Relaxed surfaces of NdO (Fm-3m)

Miller indices refer to the conventional cell with roughly a = 5.0 Å. A slab's termination, or an adsorbate's site, needn't be the most stable one. Unless it was free, the lattice is the bulk crystal's, which may come from another functional.

A (100) slab (3 Nd and 3 O atoms), relaxed in RPBE:
6
Lattice="3.6045 0 0 0 3.6045 0 0 0 20.6176" pbc="T T F"
O 1.802 1.802 7.689
Nd 0 0 7.877
O 0 0 10.309
Nd 1.802 1.802 10.309
Nd 0 0 12.741
O 1.802 1.802 12.929

A (100) slab with N added as an adsorbate (1 N, 6 Nd and 6 O atoms), relaxed in RPBE with the first 8 atoms held:
13
Lattice="3.6045 3.6045 0 -3.6045 3.6045 0 0 0 20.6176" pbc="T T F"
O -1.802 1.802 6.439
O 1.802 1.802 6.439
Nd 0 0 6.627
Nd 0 3.605 6.627
O 0 0 9.059
Nd -1.802 1.802 9.059
Nd 1.802 1.802 9.059
O 0 3.605 9.059
O -1.595 5.264 11.404
O 1.595 5.264 11.404
Nd 0 0.358 11.748
Nd 0 4.593 13.045
N 0 6.616 13.691

A (100) slab (6 Nd and 6 O atoms), relaxed in RPBE with the first 8 atoms held:
12
Lattice="3.6045 3.6045 0 -3.6045 3.6045 0 0 0 20.6176" pbc="T T F"
O -1.802 1.802 6.439
O 1.802 1.802 6.439
Nd 0 0 6.627
Nd 0 3.605 6.627
O 0 0 9.059
Nd -1.802 1.802 9.059
Nd 1.802 1.802 9.059
O 0 3.605 9.059
O -1.56 5.167 11.538
O 1.56 5.167 11.538
Nd 0 0.326 11.585
Nd 0 4.485 12.962
